Relaxed structures: amorphous Si28Ge5Se67

A learned potential made each cell by melting and quenching, and DFT then relaxed it at 0 K.

A cell of the glass, with its volume free (5 Ge, 67 Se and 28 Si atoms), relaxed in r2SCAN+rVV10:
100
Lattice="14.7074 0 0 0 14.7074 0 0 0 14.7074" pbc="T T T"
Se 9.026 5.355 0.053
Se 10.186 0.781 0.234
Se 14.679 6.288 0.222
Si 3.661 9.961 0.236
Se 10.738 11.731 0.279
Si 11.725 13.774 0.366
Se 0.548 14.667 0.863
Se 11.359 7.914 1.214
Se 1.861 9.767 1.649
Se 5.022 11.212 1.593
Se 1.254 3.414 1.739
Se 7.829 6.589 1.673
Se 13.295 13.93 2.054
Se 7.602 2.304 2.204
Si 9.189 0.596 2.26
Si 0.646 5.548 2.302
Se 8.25 10.009 2.286
Si 9.768 11.736 2.346
Si 9.451 8.066 2.43
Se 8.101 13.334 2.577
Se 4.97 14.635 2.962
Si 3.393 10.658 3.087
Se 2.346 6.468 3.488
Se 13.597 5.98 3.683
Se 10.861 1.006 3.775
Si 6.177 1.661 3.876
Se 11.311 11.825 3.971
Se 2.39 12.485 4.097
Se 4.589 3.28 4.238
Se 14.411 9.479 4.514
Se 10.089 4.381 4.588
Se 10.14 7.828 4.611
Se 1.172 1.301 4.674
Se 6.611 6.335 4.739
Se 3.994 9.068 4.663
Ge 0.507 7.307 4.821
Si 4.306 13.528 4.82
Ge 9.472 2.19 5.267
Si 8.812 6.104 5.334
Se 6 12.139 5.429
Si 3.17 2.023 5.537
Ge 9.426 11.381 5.62
Se 7.33 1.304 5.845
Se 13.449 3.798 6.096
Se 14.064 12.562 6.19
Si 5.087 10.244 6.306
Ge 1.027 10.629 6.256
Se 4.145 0.231 6.605
Si 0.487 2.405 6.559
Si 6.64 7.113 6.901
Se 12.211 7.029 6.955
Se 7.078 9.344 7.024
Se 2.438 3.449 7.142
Se 1.212 6.928 7.077
Se 10.769 1.23 7.254
Se 10.992 10.256 7.373
Se 8.579 6.138 7.598
Se 8.84 13.105 7.558
Si 12.62 2.619 7.806
Si 12.998 11.433 7.761
Se 4.786 6.603 8.098
Si 13.943 7.577 8.072
Se 3.764 10.391 8.168
Se 14.331 1.231 8.335
Se 14.473 9.873 8.598
Si 10.235 11.936 8.832
Si 10.044 2.208 9.289
Se 7.896 2.844 9.325
Si 4.469 8.526 9.328
Se 12.261 12.826 9.407
Se 11.631 3.818 9.477
Se 10.511 7.906 9.858
Se 14.137 6.629 10.216
Se 6.543 14.055 10.23
Se 3.884 1.983 10.702
Se 2.729 7.979 10.702
Se 9.128 11.286 10.741
Si 7.906 1.083 10.841
Se 10.128 0.598 10.881
Se 6.06 9.029 10.888
Si 12.314 7.552 11.186
Si 10.282 9.468 11.5
Ge 5.306 0.493 11.903
Se 0.886 0.629 11.899
Si 4.187 8.921 12.199
Se 12.48 9.625 12.167
Si 2.474 2.136 12.471
Se 1.905 4.308 12.713
Se 11.751 5.961 12.755
Se 7.101 1.737 12.85
Se 3.293 10.92 12.905
Se 12.704 13.95 13.04
Se 8.904 8.743 13.183
Se 4.132 14.104 13.639
Si 14.233 0.795 13.71
Se 13.259 2.863 13.906
Si 10.278 7.121 14.056
Se 4.512 7.944 14.231
Se 3.514 1.532 14.444
Si 0.412 4.112 14.444

A cell of the glass, with its volume free (5 Ge, 67 Se and 28 Si atoms), relaxed in r2SCAN+rVV10:
100
Lattice="14.5144 0 0 0 14.5144 0 0 0 14.5144" pbc="T T T"
Se 7.656 13.755 0.113
Se 12.549 9.322 0.3
Se 1.649 10.711 0.297
Ge 4.218 4.045 0.745
Se 11.402 12.779 0.691
Si 6.713 2.509 0.815
Se 1.02 14.409 0.829
Se 8.908 7.996 0.894
Se 5.246 9.565 0.861
Si 1.263 5.996 1.001
Se 6.436 4.719 1.338
Se 10.361 1.681 1.369
Se 13.843 2.895 1.547
Si 11.034 8.278 1.669
Si 12.183 10.978 1.841
Se 1.118 7.846 2.348
Si 7.177 13.972 2.334
Si 1.071 4.119 2.392
Se 11.762 6.207 2.394
Si 10.672 14.155 2.37
Se 3.084 3.1 2.603
Si 5.222 10.8 2.775
Se 5.133 13.072 2.793
Se 6.636 1.598 2.925
Se 14.063 11.45 3.056
Se 10.667 9.943 3.187
Se 4.46 6.807 3.623
Se 7.154 9.92 3.634
Se 8.936 13.289 3.625
Se 12.279 0.312 3.859
Se 3.296 10.541 4.024
Si 0.583 6.971 4.422
Se 0.436 4.693 4.513
Si 11.547 6.612 4.624
Si 13.27 12.914 4.624
Se 7.493 5.081 4.729
Si 3.68 8.514 4.903
Se 9.77 7.869 5.327
Se 13.266 7.848 5.427
Se 0.754 13.65 5.456
Ge 5.679 6.276 5.602
Se 11.034 4.62 5.684
Si 6.807 10.473 5.806
Se 11.943 11.684 6.032
Si 9.146 5.841 6.109
Se 1.894 7.889 6.113
Se 3.912 2.081 6.156
Se 5.94 12.528 6.192
Se 5.362 8.701 6.572
Se 8.601 10.415 7.209
Se 9.436 14.302 7.383
Se 7.311 2.634 7.603
Se 4.665 5.499 7.593
Si 5.104 3.248 7.679
Ge 7.781 12.617 7.723
Si 11.381 13.141 7.735
Si 0.196 13.587 7.688
Se 12.845 0.356 8.005
Ge 2.373 2.178 8.063
Se 0.439 3.588 8.096
Se 8.447 6.306 8.203
Se 0.322 11.48 8.533
Se 12.122 8.666 8.55
Se 1.98 14.465 8.793
Si 8.172 4.192 9.045
Si 12.919 10.512 9.514
Se 4.029 2.876 9.656
Se 11.143 12.009 9.684
Se 1.001 7.052 9.76
Se 6.285 8.59 9.787
Se 6.887 13.344 9.789
Se 10.223 3.594 9.859
Se 4.84 12.211 9.861
Se 0.816 4.772 10.127
Ge 13.155 7.517 10.566
Se 6.959 4.367 10.959
Si 5.5 10.36 11.025
Se 13.75 9.83 11.469
Se 9.648 7.811 11.634
Si 7.493 8.543 11.706
Si 8.951 3.591 11.768
Se 1.003 13.332 12.005
Se 3.644 9.494 12.053
Se 9.009 1.367 12.272
Se 7.297 10.73 12.366
Se 12.81 0.753 12.553
Se 12.31 3.066 12.721
Se 1.446 2.699 12.923
Si 0.45 0.639 13.241
Se 6.537 7.063 13.172
Si 8.766 6.791 13.485
Se 9.612 4.675 13.703
Se 4.221 12.87 13.747
Se 4.926 2.198 13.917
Si 14.128 3.671 13.916
Se 14.136 5.958 13.888
Si 3.782 10.666 14.008
Si 1.946 12.824 14.019
Se 3.214 5.966 14.314
Si 8.56 1.336 14.504

A cell of the glass, with its volume free (5 Ge, 67 Se and 28 Si atoms), relaxed in r2SCAN+rVV10:
100
Lattice="14.7234 0 0 0 14.7234 0 0 0 14.7234" pbc="T T T"
Se 10.018 1.357 0.344
Se 3.887 9.98 0.444
Se 11.917 4.479 0.545
Se 0.555 12.283 0.499
Se 13.492 0.826 0.72
Si 14.057 5.264 0.703
Se 11.398 12.414 1.014
Se 0.856 3.657 1.231
Se 4.203 3.289 1.274
Si 7.653 4.413 1.464
Si 6.328 2.484 1.569
Se 6.371 6.288 1.766
Se 7.445 10.747 1.888
Si 5.166 10.695 2.186
Se 2.885 6.624 2.353
Si 4.587 5.136 2.58
Se 13.994 6.458 2.678
Se 13.397 9.875 2.817
Si 1.163 5.224 2.878
Si 12.255 11.87 3.022
Se 4.545 12.751 3.024
Se 9.196 4.33 3.137
Se 6.852 1.271 3.417
Se 10.697 0.833 3.582
Se 10.678 8.415 3.675
Se 3.092 1.295 3.783
Se 4.996 9.077 3.804
Si 8.869 2.209 3.949
Si 7.176 9.82 3.96
Se 13.927 13.076 4.053
Se 8.434 7.945 4.328
Se 10.457 11.884 4.482
Si 14.397 10.901 4.617
Se 4.965 4.544 4.764
Se 1.856 10.243 4.768
Si 3.117 3.213 5.047
Se 1.157 4.385 4.982
Si 5.061 12.309 5.222
Si 11.142 9.887 5.413
Se 7.074 11.315 5.726
Si 10.868 1.15 5.836
Si 3.339 0.42 5.875
Se 8.932 2.308 6.222
Se 12.714 2.424 6.216
Si 2.946 11.741 6.161
Se 1.684 13.646 6.313
Se 5.398 14.283 6.339
Se 13.225 10.039 6.391
Se 3.076 2.291 7.132
Se 9.739 9.223 7.093
Se 11.029 13.947 7.061
Se 5.326 8.227 7.434
Se 1.489 7.994 7.644
Se 12.648 7.311 8.42
Se 3.08 11.406 8.434
Ge 3.395 9.097 8.531
Ge 12.492 2.265 8.569
Se 6.487 2.347 8.757
Se 3.753 5.086 8.839
Si 11.069 8.999 8.925
Se 10.921 0.504 9.053
Si 5.081 6.911 9.278
Se 11.084 4.063 9.463
Se 14.551 2.172 9.563
Ge 0.282 7.397 9.597
Se 7.873 11.931 9.61
Se 11.827 11.008 9.668
Si 5.525 4.103 9.849
Se 0.09 4.883 9.797
Si 12.64 5.566 10.054
Se 6.945 5.901 10.059
Se 9.466 8.434 10.437
Se 3.965 8.33 10.703
Ge 9.661 10.79 10.685
Si 6.478 1.632 10.918
Se 5.493 14.302 11.129
Se 0.107 9.128 11.25
Se 8.686 1.803 11.555
Si 7.166 12.83 11.596
Se 5.061 3.134 11.867
Se 11.959 6.459 12.037
Se 2.602 11.653 12.075
Se 12.617 2.144 12.322
Se 12.801 13.129 12.375
Se 1.185 0.442 12.554
Se 9.081 13.565 12.626
Si 13.651 7.886 12.749
Se 6.313 11.172 12.978
Se 9.652 11.286 12.987
Si 13.725 0.355 13.211
Si 1.82 13.228 13.545
Si 4.235 11.694 13.669
Si 8.416 2.304 13.772
Se 0.419 6.497 13.796
Se 8.337 4.567 13.994
Se 12.468 9.39 14.058
Ge 13.174 11.732 14.252
Se 6.575 1.152 14.452
Si 12.025 2.321 14.522
Se 3.77 13.715 14.633

A cell of the glass, with its volume free (5 Ge, 67 Se and 28 Si atoms), relaxed in r2SCAN+rVV10:
100
Lattice="14.3808 0 0 0 14.3808 0 0 0 14.3808" pbc="T T T"
Ge 2.664 2.171 0.336
Se 12.256 11.44 0.34
Se 11.822 0.786 0.373
Se 2.148 14.208 0.369
Se 12.328 5.052 0.918
Se 8.827 12.779 0.972
Si 10.843 6.716 1.367
Si 1.629 9.017 1.521
Se 7.507 9.481 1.603
Se 7.751 1.539 1.867
Se 3.862 9.054 1.908
Se 2.024 3.538 2.143
Se 11.708 8.681 2.21
Se 5.807 4.55 2.409
Se 9.091 5.836 2.377
Se 0.751 7.075 2.395
Se 0.978 10.924 2.6
Si 11.984 0.749 2.66
Se 4.247 12.679 3.237
Se 14.107 0.174 3.284
Se 11.274 2.799 3.348
Si 3.885 3.89 3.447
Si 3.142 10.692 3.358
Si 9.342 1.566 3.499
Si 6.576 2.67 3.46
Si 13.31 7.778 3.573
Ge 8.519 8.05 3.597
Se 10.33 13.854 3.623
Se 4.595 1.926 4.348
Se 6.175 7.566 4.336
Se 7.171 11.184 4.744
Se 3.05 5.532 4.789
Se 12.361 6.058 4.751
Se 8.141 2.536 5.161
Se 0.3 3.108 5.21
Si 5.042 11.868 5.206
Se 13.888 9.177 5.296
Si 14.046 0.923 5.477
Se 3.511 10.197 5.565
Se 10.575 10.317 5.673
Se 9.12 6.637 6.43
Si 6.811 6.898 6.355
Si 13.213 7.321 6.447
Se 12.07 0.31 6.467
Ge 8.614 11.224 6.625
Se 4.938 13.677 6.559
Se 6.27 4.686 6.784
Si 4.044 5.098 6.83
Se 1.131 14.187 6.83
Si 10.045 8.611 7.145
Si 14.351 3.998 7.306
Se 8.786 13.453 7.406
Se 0.549 6.222 7.477
Se 3.348 3.028 7.612
Se 12.103 3.771 7.657
Se 3.682 7.055 7.965
Si 13.553 13.92 8.002
Si 6.616 13.548 8.07
Se 11.907 7.849 8.244
Se 5.905 7.996 8.18
Se 13.005 11.742 8.37
Se 8.531 9.686 8.485
Se 1.414 3.24 8.929
Se 6.288 1.152 9.123
Si 12.013 2.513 9.545
Se 6.103 11.975 9.658
Se 9.75 2.181 9.794
Se 1.706 10.002 9.918
Se 13.387 0.753 9.957
Si 14.144 11.046 10.251
Se 9.282 5.895 10.485
Si 5.844 13.978 10.731
Si 10.163 3.903 11.235
Se 1.394 6.389 11.244
Se 12.511 9.774 11.297
Se 12.437 3.792 11.379
Se 3.693 14.186 11.424
Se 0.101 12.628 11.882
Se 4.341 8.836 12.019
Se 10.73 13.101 12.007
Ge 2.696 10.793 12.115
Se 7.909 10.269 12.324
Se 7.476 14.335 12.272
Si 12.481 11.699 12.486
Si 8.805 5.975 12.698
Si 2.616 7.647 12.722
Se 1.128 2.933 13.033
Si 1.18 5.205 13.201
Se 9.208 3.839 13.326
Se 6.82 6.827 13.309
Ge 7.401 12.306 13.515
Se 13.527 6.198 13.565
Se 10.198 7.692 13.616
Se 1.058 9.199 13.646
Si 4.171 14.177 13.672
Si 7.983 8.701 14.01
Se 4.977 1.884 14.23
Se 3.026 6.041 14.308
Se 5.163 12.21 14.331
Si 10.808 13.162 14.278

A cell of the glass, with its volume free (5 Ge, 67 Se and 28 Si atoms), relaxed in r2SCAN+rVV10:
100
Lattice="15.0119 0 0 0 15.0119 0 0 0 15.0119" pbc="T T T"
Se 1.622 6.576 0.293
Se 14.365 9.786 0.844
Si 11.277 6.537 1.017
Ge 14.584 7.42 1.082
Se 6.264 1.139 1.379
Se 4.882 6.529 1.703
Se 4.493 14.607 1.687
Se 10.564 4.507 1.787
Se 2.949 9.805 1.921
Si 2.839 7.518 1.958
Si 0.772 10.311 2.542
Se 8.362 7.415 2.73
Se 11.773 7.809 2.877
Se 0.501 12.546 2.947
Se 7.399 12.558 2.903
Se 3.723 3.283 3.096
Se 13.851 6.709 3.217
Ge 9.196 5.293 3.559
Si 4.068 5.469 3.566
Se 8.074 3.224 4.011
Se 2.202 6.722 4.008
Si 4.202 14.56 3.96
Se 5.649 9.249 4.215
Se 3.829 12.303 4.218
Si 5.969 11.49 4.335
Se 2.173 0.409 4.639
Se 0.238 9.49 4.613
Se 7.914 8.679 4.658
Si 2.493 2.668 4.934
Si 7.455 13.737 4.857
Se 9.473 14.725 5.013
Se 5.969 0.477 5.05
Se 0.447 3.58 5.051
Se 5.665 5.887 5.128
Si 0.118 11.701 5.064
Se 10.03 5.636 5.757
Se 13.11 12.31 5.974
Si 8.865 3.692 6.093
Se 6.916 12.083 6.332
Se 14.072 6.77 6.627
Se 1.491 12.345 6.791
Se 3.678 2.693 6.91
Ge 5.236 4.479 6.961
Se 10.482 2.372 7.107
Si 9.474 0.324 7.211
Ge 0.759 4.917 7.193
Se 14.454 0.547 7.27
Si 14.547 13.262 7.468
Se 7.3 3.565 7.742
Se 10.827 13.859 8.341
Se 13.882 3.643 8.411
Se 7.57 0.073 8.492
Se 4.412 6.036 8.585
Si 13.574 7.244 8.738
Se 12.888 9.444 9.013
Si 14.332 0.343 9.497
Se 8.489 11.406 9.538
Si 8.946 13.638 9.61
Se 11.727 6.276 9.715
Se 14.265 13.088 9.752
Se 5.847 8.957 10.092
Se 0.325 6.817 10.202
Se 12.261 1.454 10.276
Ge 14.772 4.521 10.362
Si 5.271 5.298 10.536
Se 2.878 0.067 10.597
Si 11.616 8.375 10.593
Se 1.81 3.387 10.73
Se 9.238 2.78 10.761
Se 5.277 3.013 10.76
Si 0.986 1.292 10.923
Se 5.118 12.422 10.891
Se 7.466 5.703 11.039
Si 6.791 10.859 11.001
Se 9.387 8.484 11.11
Si 10.35 1.052 11.742
Si 7.279 3.551 11.745
Se 9.427 14.011 11.843
Se 3.881 6.349 12.062
Si 4.904 8.39 12.11
Se 13.424 4.279 12.325
Si 13.137 2.069 12.368
Se 12.432 9.11 12.617
Se 5.984 0.096 12.697
Si 3.699 0.107 12.757
Se 3.181 9.772 12.765
Se 14.925 0.752 12.9
Si 4.287 11.772 12.95
Si 10.248 8.843 13.193
Si 7.251 10.409 13.324
Se 11.385 1.51 13.73
Se 6.559 8.257 13.687
Se 2.737 13.25 13.731
Se 3.374 1.976 14.029
Se 7.134 3.456 14.031
Se 9.365 10.766 14.104
Si 5.657 1.72 14.28
Se 9.626 7.037 14.504
Se 5.944 11.829 14.528
Se 13.082 6.31 14.694

A cell of the glass, with its volume free (5 Ge, 67 Se and 28 Si atoms), relaxed in r2SCAN+rVV10:
100
Lattice="14.748 0 0 0 14.748 0 0 0 14.748" pbc="T T T"
Se 1.473 8.28 0.069
Se 4.344 0.031 0.359
Se 13.417 2.369 0.354
Si 14.657 6.657 0.369
Si 8.578 8.175 0.702
Ge 11.175 2.703 0.833
Se 7.24 3.979 0.907
Se 1.088 4.882 1.184
Se 7.924 10.257 1.34
Ge 6.011 13.374 1.524
Si 9.163 4.884 1.643
Se 12.944 6.999 1.87
Se 13.85 13.211 2.247
Se 4.89 6.16 2.308
Se 9.115 6.957 2.573
Se 7.597 0.581 2.786
Se 10.487 3.537 2.939
Si 6.029 4.263 2.889
Se 10.345 12.789 2.866
Se 3.872 9.31 2.965
Se 12.049 14.472 3.059
Se 4.561 2.567 3.15
Se 2.88 12.669 3.246
Se 1.474 1.306 3.391
Ge 0.832 13.8 3.817
Si 4.628 7.477 4.14
Si 8.706 13.748 4.132
Si 6.327 1.739 4.36
Si 2.966 10.748 4.502
Se 13.353 2.798 4.578
Se 7.363 3.847 4.696
Se 7.246 12.173 4.801
Se 11.408 5.927 5.229
Se 6.59 7.511 5.333
Si 0.428 1.645 5.395
Se 0.872 10.503 5.425
Se 3.197 6.807 5.75
Se 9.315 0.007 6.038
Si 12.96 4.489 6.047
Se 0.022 14.211 6.011
Se 5.625 0.608 6.166
Se 0.077 5.775 6.275
Se 4.251 10.714 6.37
Si 7.274 13.702 6.605
Si 5.194 6.529 6.842
Se 1.738 2.461 7.127
Se 9.5 8.515 7.174
Si 2.16 10.809 7.295
Ge 10.956 6.678 7.445
Se 5.373 4.318 7.51
Si 0.898 4.446 7.926
Se 11.864 1.458 7.957
Se 12.244 11.42 8.123
Si 12.243 3.702 8.151
Si 11.102 9.477 8.524
Se 6.951 12.897 8.541
Se 12.673 7.825 8.607
Se 2.251 12.721 8.573
Se 10.285 4.752 8.699
Se 5.307 7.533 8.858
Se 1.43 9.337 8.866
Si 4.53 5.421 9.316
Se 2.225 5.555 9.426
Se 13.987 4.224 9.524
Se 14.04 14.048 9.636
Si 12.08 0.474 10.023
Si 2.283 11.052 10.122
Si 11.295 11.908 10.152
Se 10.209 13.915 10.172
Se 9.923 10.113 10.366
Se 3.57 1.905 10.641
Se 4.255 10.113 10.715
Ge 1.168 2.057 10.991
Se 5.325 5.158 11.443
Se 12.189 2.112 11.632
Si 14.319 12.99 11.648
Se 4.938 13.579 11.585
Se 12.563 11.615 12.056
Se 1.397 11.69 12.094
Si 4.741 3.052 12.18
Se 7.292 10.564 12.254
Si 5.195 11.461 12.279
Se 6.674 1.895 12.554
Se 0.712 3.799 12.577
Se 13.421 6.455 13.163
Se 2.668 6.944 13.234
Se 0.095 14.543 13.265
Si 12.847 0.878 13.446
Si 5.826 14.657 13.418
Si 2.22 4.759 13.949
Se 10.429 8.471 14.091
Se 11.237 14.16 14.09
Se 6.767 7.517 14.247
Se 3.981 3.388 14.322
Si 6.577 9.811 14.265
Se 7.558 13.52 14.292
Se 10.371 4.862 14.37
Se 4.545 10.83 14.424
Se 9.692 1.111 14.66
Si 11.787 6.764 14.673
